Relaxed structures: P63/mmc NiAs(10-10) on Aem2 Bi2TeO5(100)

5 cells of NiAs(10-10) on 2 of Bi2TeO5(100), with [2-423] along [011]; the film is strained by +4.2% and −3.5% in the plane and −0.1% along its normal. The learned potential PET-MAD placed the film on the substrate, for up to three pairs of terminations. DFT then relaxed up to 6 Å on each side of the interface, with the rest of the substrate held and the rest of the film rigid, and the same atoms of each slab alone.

The interface (40 As, 32 Bi, 40 Ni, 80 O and 16 Te atoms), relaxed in r2SCAN+rVV10:
208
Lattice="-2.7472 8.2197 0 -10.9889 0 0 0 0 48" pbc="T T F"
O -9.39 2.393 6.641
O -3.895 2.393 6.641
O -9.375 5.812 6.643
O -3.881 5.812 6.643
Bi -10.747 4.11 7.224
Bi -5.252 4.11 7.224
Te -8.016 1.324 7.338
Te -2.521 1.324 7.338
Te -8.012 6.899 7.336
Te -2.518 6.899 7.336
O -6.926 2.601 8.179
O -1.432 2.601 8.179
O -12.404 5.635 8.182
O -6.91 5.635 8.182
O -8.867 0.672 8.869
O -3.373 0.672 8.869
O -8.869 7.555 8.863
O -3.374 7.555 8.863
O -10.091 4.103 9.162
O -4.597 4.103 9.162
Bi -8.156 4.109 10.201
Bi -2.662 4.109 10.201
Bi -10.759 1.394 10.326
Bi -5.265 1.394 10.326
Bi -10.76 6.827 10.327
Bi -5.265 6.827 10.327
O -9.218 2.643 11.378
O -3.724 2.643 11.378
O -9.218 5.577 11.378
O -3.724 5.577 11.378
O -9.638 0 11.587
O -6.891 0 11.587
O -4.143 0 11.587
O -1.396 0 11.587
O -6.471 2.643 11.797
O -0.977 2.643 11.797
O -11.966 5.577 11.797
O -6.471 5.577 11.797
Bi -8.009 1.397 12.85
Bi -2.515 1.397 12.85
Bi -8.009 6.823 12.85
Bi -2.515 6.823 12.85
Bi -10.911 4.11 12.976
Bi -5.416 4.11 12.976
O -7.356 4.11 13.997
O -1.861 4.11 13.997
O -6.117 0.735 14.319
O -0.622 0.735 14.319
O -11.611 7.485 14.319
O -6.117 7.485 14.319
O -9.666 2.611 14.999
O -4.172 2.611 14.999
O -9.666 5.608 14.999
O -4.172 5.608 14.999
Te -10.711 1.31 15.843
Te -5.216 1.31 15.843
Te -10.711 6.91 15.843
Te -5.216 6.91 15.843
Bi -8.086 4.11 15.926
Bi -2.591 4.11 15.926
O -6.562 2.386 16.591
O -1.068 2.386 16.591
O -12.057 5.833 16.591
O -6.562 5.833 16.591
O -9.31 2.386 18.105
O -3.815 2.386 18.105
O -9.31 5.833 18.105
O -3.815 5.833 18.105
Bi -10.833 4.11 18.77
Bi -5.338 4.11 18.77
Te -7.964 1.31 18.853
Te -2.469 1.31 18.853
Te -7.964 6.91 18.853
Te -2.469 6.91 18.853
O -6.919 2.611 19.697
O -1.425 2.611 19.697
O -12.413 5.608 19.697
O -6.919 5.608 19.697
O -8.864 0.735 20.377
O -3.369 0.735 20.377
O -8.864 7.485 20.377
O -3.369 7.485 20.377
O -10.103 4.11 20.699
O -4.608 4.11 20.699
Bi -8.164 4.11 21.72
Bi -2.669 4.11 21.72
Bi -10.757 1.397 21.846
Bi -5.262 1.397 21.846
Bi -10.757 6.823 21.846
Bi -5.262 6.823 21.846
O -9.218 2.643 22.899
O -3.724 2.643 22.899
O -9.218 5.577 22.899
O -3.724 5.577 22.899
O -9.638 0 23.108
O -6.891 0 23.108
O -4.143 0 23.108
O -1.396 0 23.108
O -12.007 5.527 23.183
O -6.491 2.614 23.327
O -0.926 2.647 23.352
O -6.473 5.598 23.362
Bi -8.056 1.381 24.339
Bi -8.039 6.829 24.339
Bi -2.485 1.414 24.357
Bi -2.499 6.775 24.37
Bi -5.427 4.089 24.52
Bi -10.959 4.183 24.494
O -1.964 4.239 25.394
O -11.346 7.177 25.493
O -7.346 4.069 25.568
O -0.508 0.573 25.8
O -6.247 7.763 26.001
O -6.26 0.618 26.131
O -4.353 5.647 26.34
O -4.223 2.543 26.409
O -9.739 2.674 26.459
O -9.523 5.639 26.759
Te -10.806 1.397 27.327
Te -10.788 6.946 27.266
Te -4.986 1.139 27.363
Bi -2.592 4.182 27.364
Te -5.293 6.886 27.381
Bi -8.069 4.165 27.491
O -1.353 2.392 27.694
O -12.168 5.839 27.882
O -6.733 5.87 27.988
O -6.215 2.33 28.389
As -10.427 3.425 30.188
As -4.402 5.252 30.213
As -1.119 0.442 30.254
As -6.113 2.301 30.256
As -9.388 7.065 30.251
Ni -5.019 0.377 31.271
Ni -7.538 0.775 31.316
Ni -10.165 1.271 31.326
Ni -1.349 2.647 31.32
Ni -4.143 3.031 31.275
Ni -6.345 4.427 31.294
Ni -9.012 4.965 31.274
Ni -11.496 5.283 31.309
Ni -2.881 6.786 31.329
Ni -5.377 7.117 31.344
As -3.013 1.153 32.105
As -8.381 2.861 32.097
As -2.501 4.524 32.098
As -7.389 6.359 32.097
As -11.84 7.527 32.079
As -6.283 0.41 33.292
As -11.2 2.007 33.281
As -5.303 3.677 33.27
As -10.227 5.281 33.272
As -4.12 6.947 33.314
Ni -13.297 8.156 34.224
Ni -2.05 0.797 34.293
Ni -4.521 1.642 34.268
Ni -7.022 2.413 34.325
Ni -9.456 3.267 34.283
Ni -11.971 4.04 34.262
Ni -3.456 4.875 34.286
Ni -5.924 5.74 34.259
Ni -8.404 6.539 34.256
Ni -10.829 7.362 34.271
As -8.791 1.195 35.305
As -2.747 2.839 35.305
As -7.692 4.483 35.305
As -12.637 6.127 35.305
As -6.593 7.771 35.305
As -0.824 0.372 36.298
As -5.769 2.016 36.298
As -10.714 3.66 36.298
As -4.67 5.304 36.298
As -9.615 6.948 36.298
Ni -7.546 0.78 37.349
Ni -1.502 2.424 37.349
Ni -6.447 4.068 37.349
Ni -11.392 5.712 37.349
Ni -5.348 7.356 37.349
Ni -10.038 1.61 37.35
Ni -3.994 3.254 37.35
Ni -8.939 4.898 37.35
Ni -2.895 6.542 37.35
Ni -7.84 8.185 37.35
As -3.298 1.195 38.323
As -8.243 2.839 38.323
As -2.199 4.483 38.323
As -7.144 6.127 38.323
As -12.089 7.771 38.323
As -6.319 0.37 39.479
As -11.264 2.014 39.479
As -5.22 3.658 39.479
As -10.165 5.302 39.479
As -4.122 6.946 39.479
Ni -2.118 0.803 40.281
Ni -4.477 1.584 40.285
Ni -7.063 2.447 40.281
Ni -9.422 3.228 40.285
Ni -12.008 4.091 40.281
Ni -3.379 4.872 40.285
Ni -5.964 5.735 40.281
Ni -8.323 6.516 40.285
Ni -10.909 7.379 40.281
Ni -13.268 8.159 40.285
As -8.792 1.194 41.392
As -2.748 2.838 41.392
As -7.693 4.482 41.392
As -12.638 6.126 41.392
As -6.594 7.77 41.392

The strained slab of P63/mmc NiAs(10-10) alone (40 As and 40 Ni atoms), relaxed in r2SCAN+rVV10:
80
Lattice="-2.7472 8.2197 0 -10.9889 0 0 0 0 25.6" pbc="T T F"
As -6.031 2.116 7.199
As -11.001 3.902 7.185
As -4.368 5.072 7.188
As -9.34 6.856 7.198
As -0.799 0.385 7.274
Ni -5.067 0.216 8.312
Ni -7.554 0.536 8.315
Ni -9.96 2.024 8.318
Ni -1.438 2.398 8.338
Ni -4.099 2.923 8.317
Ni -6.265 4.309 8.328
Ni -9.105 4.663 8.325
Ni -11.27 6.05 8.32
Ni -2.945 6.579 8.334
Ni -5.413 6.946 8.321
As -3.051 0.965 9.085
As -7.933 2.787 9.079
As -2.192 4.488 9.055
As -7.438 6.185 9.08
As -12.317 8.007 9.089
As -6.31 0.377 10.294
As -11.209 2.053 10.298
As -5.13 3.65 10.278
As -10.237 5.323 10.279
As -4.161 6.922 10.297
Ni -4.504 1.579 11.246
Ni -10.865 7.394 11.244
Ni -2.034 0.789 11.265
Ni -6.981 2.444 11.284
Ni -9.45 3.284 11.274
Ni -11.969 4.059 11.303
Ni -3.399 4.916 11.303
Ni -5.92 5.688 11.272
Ni -8.388 6.531 11.284
Ni -13.335 8.185 11.267
As -8.783 1.199 12.306
As -2.739 2.843 12.306
As -7.684 4.487 12.306
As -12.629 6.131 12.306
As -6.585 7.775 12.306
As -0.817 0.377 13.299
As -5.762 2.021 13.299
As -10.707 3.664 13.299
As -4.663 5.308 13.299
As -9.608 6.952 13.299
Ni -7.539 0.785 14.35
Ni -1.495 2.429 14.35
Ni -6.44 4.073 14.35
Ni -11.385 5.717 14.35
Ni -5.341 7.361 14.35
Ni -10.03 1.614 14.351
Ni -3.987 3.258 14.351
Ni -8.932 4.902 14.351
Ni -2.888 6.546 14.351
Ni -7.833 8.19 14.351
As -3.29 1.199 15.324
As -8.235 2.843 15.324
As -2.191 4.487 15.324
As -7.136 6.131 15.324
As -12.081 7.775 15.324
As -6.312 0.375 16.48
As -11.257 2.019 16.48
As -5.213 3.663 16.48
As -10.158 5.307 16.48
As -4.114 6.95 16.48
Ni -2.111 0.808 17.282
Ni -4.47 1.588 17.286
Ni -7.056 2.452 17.282
Ni -9.415 3.232 17.286
Ni -12.001 4.096 17.282
Ni -3.371 4.876 17.286
Ni -5.957 5.74 17.282
Ni -8.316 6.52 17.286
Ni -10.902 7.383 17.282
Ni -13.261 8.164 17.286
As -8.784 1.198 18.393
As -2.74 2.842 18.393
As -7.685 4.486 18.393
As -12.63 6.13 18.393
As -6.587 7.774 18.393
